Relaxed crystal structures

Ti3N4 (C2/m), relaxed in r2SCAN:
{"group": "C2/m", "cell": {"a": 9.848, "b": 2.973, "c": 5.238, "beta": 104.05}, "sites": [["Ti", "4i", 0.2695, 0, 0.7733], ["Ti", "2d", 0, 0.5, 0.5], ["N", "4i", 0.1196, 0, 0.3856], ["N", "4i", 0.3506, 0, 0.1531]]}

Ti10N13 (C2/m), relaxed in r2SCAN:
{"group": "C2/m", "cell": {"a": 15.885, "b": 2.98, "c": 12.119, "beta": 122.5}, "sites": [["Ti", "4i", 0.8515, 0, 0.0967], ["Ti", "4i", 0.6904, 0, 0.1462], ["Ti", "4i", 0.5367, 0, 0.2176], ["Ti", "4i", 0.2364, 0, 0.3847], ["Ti", "4i", 0.0703, 0, 0.4638], ["N", "4i", 0.4094, 0, 0.0468], ["N", "4i", 0.2637, 0, 0.1128], ["N", "4i", 0.1201, 0, 0.1902], ["N", "4i", 0.9788, 0, 0.2653], ["N", "4i", 0.7966, 0, 0.3512], ["N", "4i", 0.6523, 0, 0.4228], ["N", "2d", 0, 0.5, 0.5]]}

Ti3WN6 (Fdd2), relaxed in r2SCAN:
{"group": "Fdd2", "cell": {"a": 6.004, "b": 8.42, "c": 17.658}, "sites": [["W", "8a", 0, 0, 0.08], ["Ti", "8a", 0, 0, 0.9083], ["Ti", "8a", 0, 0, 0.2486], ["Ti", "8a", 0, 0, 0.7351], ["N", "16b", 0.2264, 0.0004, -0.0094], ["N", "16b", 0.2321, 0.0111, 0.1593], ["N", "16b", 0.2638, 0.0146, 0.3175]]}

Ti16N21 (C2/m), relaxed in r2SCAN:
{"group": "C2/m", "cell": {"a": 15.947, "b": 2.977, "c": 16.554, "beta": 96.35}, "sites": [["Ti", "4i", 0.1946, 0, 0.0587], ["Ti", "4i", 0.3791, 0, 0.0951], ["Ti", "4i", 0.5636, 0, 0.1291], ["Ti", "4i", 0.9536, 0, 0.249], ["Ti", "4i", 0.1384, 0, 0.2805], ["Ti", "4i", 0.327, 0, 0.3236], ["Ti", "4i", 0.7082, 0, 0.4284], ["Ti", "4i", 0.9123, 0, 0.4773], ["N", "4i", 0.613, 0, 0.0268], ["N", "4i", 0.7894, 0, 0.0713], ["N", "4i", 0.9695, 0, 0.1189], ["N", "4i", 0.1462, 0, 0.1618], ["N", "4i", 0.3733, 0, 0.2187], ["N", "4i", 0.55, 0, 0.2599], ["N", "4i", 0.7305, 0, 0.3081], ["N", "4i", 0.9073, 0, 0.3541], ["N", "4i", 0.132, 0, 0.4081], ["N", "4i", 0.3105, 0, 0.4521], ["N", "2d", 0, 0.5, 0.5]]}

Ti23N30 (C2/m), relaxed in r2SCAN:
{"group": "C2/m", "cell": {"a": 15.913, "b": 2.971, "c": 24.69, "beta": 107.11}, "sites": [["Ti", "4i", 0.2065, 0, 0.0413], ["Ti", "4i", 0.3988, 0, 0.066], ["Ti", "4i", 0.5915, 0, 0.0911], ["Ti", "4i", 0.0047, 0, 0.1736], ["Ti", "4i", 0.1963, 0, 0.1982], ["Ti", "4i", 0.3894, 0, 0.2231], ["Ti", "4i", 0.8038, 0, 0.305], ["Ti", "4i", 0.9933, 0, 0.3297], ["Ti", "4i", 0.1869, 0, 0.3545], ["Ti", "4i", 0.5978, 0, 0.4328], ["Ti", "4i", 0.8009, 0, 0.4589], ["Ti", "2c", 0, 0, 0.5], ["N", "4i", 0.6187, 0, 0.0191], ["N", "4i", 0.8043, 0, 0.0496], ["N", "4i", 0.9938, 0, 0.0831], ["N", "4i", 0.1793, 0, 0.1134], ["N", "4i", 0.4167, 0, 0.1519], ["N", "4i", 0.6022, 0, 0.182], ["N", "4i", 0.7923, 0, 0.2158], ["N", "4i", 0.9782, 0, 0.2465], ["N", "4i", 0.2132, 0, 0.284], ["N", "4i", 0.3995, 0, 0.3148], ["N", "4i", 0.5917, 0, 0.348], ["N", "4i", 0.7782, 0, 0.3786], ["N", "4i", 0.015, 0, 0.4198], ["N", "4i", 0.2019, 0, 0.4494], ["N", "4i", 0.3973, 0, 0.4827]]}

Ti22N29 (C2/m), relaxed in r2SCAN:
{"group": "C2/m", "cell": {"a": 15.973, "b": 2.976, "c": 23.411, "beta": 104.23}, "sites": [["Ti", "4i", 0.8276, 0, 0.0431], ["Ti", "4i", 0.6558, 0, 0.0685], ["Ti", "4i", 0.4841, 0, 0.0946], ["Ti", "4i", 0.1395, 0, 0.1801], ["Ti", "4i", 0.9686, 0, 0.2063], ["Ti", "4i", 0.7969, 0, 0.2312], ["Ti", "4i", 0.4523, 0, 0.3181], ["Ti", "4i", 0.2794, 0, 0.3409], ["Ti", "4i", 0.1069, 0, 0.3721], ["Ti", "4i", 0.7649, 0, 0.4481], ["Ti", "4i", 0.5791, 0, 0.4836], ["N", "4i", 0.3966, 0, 0.0202], ["N", "4i", 0.2367, 0, 0.0514], ["N", "4i", 0.0751, 0, 0.0861], ["N", "4i", 0.9155, 0, 0.118], ["N", "4i", 0.7088, 0, 0.1573], ["N", "4i", 0.5493, 0, 0.1895], ["N", "4i", 0.3873, 0, 0.2237], ["N", "4i", 0.2271, 0, 0.255], ["N", "4i", 0.0207, 0, 0.2962], ["N", "4i", 0.8599, 0, 0.3261], ["N", "4i", 0.6975, 0, 0.3609], ["N", "4i", 0.5381, 0, 0.3943], ["N", "4i", 0.3334, 0, 0.4335], ["N", "4i", 0.1716, 0, 0.4653], ["N", "2c", 0, 0, 0.5]]}

Ti8N11 (C2/m), relaxed in r2SCAN:
{"group": "C2/m", "cell": {"a": 15.917, "b": 2.993, "c": 8.76, "beta": 94.01}, "sites": [["Ti", "4i", 0.8178, 0, 0.1102], ["Ti", "4i", 0.6394, 0, 0.1848], ["Ti", "4i", 0.4598, 0, 0.2516], ["Ti", "4i", 0.0989, 0, 0.4653], ["N", "4i", 0.3921, 0, 0.0559], ["N", "4i", 0.2228, 0, 0.1319], ["N", "4i", 0.0507, 0, 0.2255], ["N", "4i", 0.884, 0, 0.3073], ["N", "4i", 0.6639, 0, 0.4026], ["N", "2d", 0, 0.5, 0.5]]}

Ti22N29 (C2/m), relaxed in r2SCAN:
{"group": "C2/m", "cell": {"a": 9.857, "b": 2.969, "c": 36.872, "beta": 92.67}, "sites": [["Ti", "4i", 0.7059, 0, 0.0312], ["Ti", "4i", 0.4471, 0, 0.0689], ["Ti", "4i", 0.1884, 0, 0.1065], ["Ti", "4i", 0.6, 0, 0.169], ["Ti", "4i", 0.3411, 0, 0.2067], ["Ti", "4i", 0.083, 0, 0.2443], ["Ti", "4i", 0.4929, 0, 0.3066], ["Ti", "4i", 0.234, 0, 0.3443], ["Ti", "4i", 0.9769, 0, 0.3814], ["Ti", "4i", 0.3842, 0, 0.4441], ["Ti", "4i", 0.1271, 0, 0.4793], ["N", "4i", 0.3346, 0, 0.0211], ["N", "4i", 0.079, 0, 0.0532], ["N", "4i", 0.8152, 0, 0.0848], ["N", "4i", 0.5596, 0, 0.1169], ["N", "4i", 0.229, 0, 0.159], ["N", "4i", 0.9733, 0, 0.1912], ["N", "4i", 0.7094, 0, 0.2228], ["N", "4i", 0.4536, 0, 0.2548], ["N", "4i", 0.1235, 0, 0.2969], ["N", "4i", 0.8678, 0, 0.3293], ["N", "4i", 0.6023, 0, 0.3609], ["N", "4i", 0.3464, 0, 0.393], ["N", "4i", 0.0188, 0, 0.4346], ["N", "4i", 0.7648, 0, 0.4668], ["N", "2d", 0, 0.5, 0.5]]}
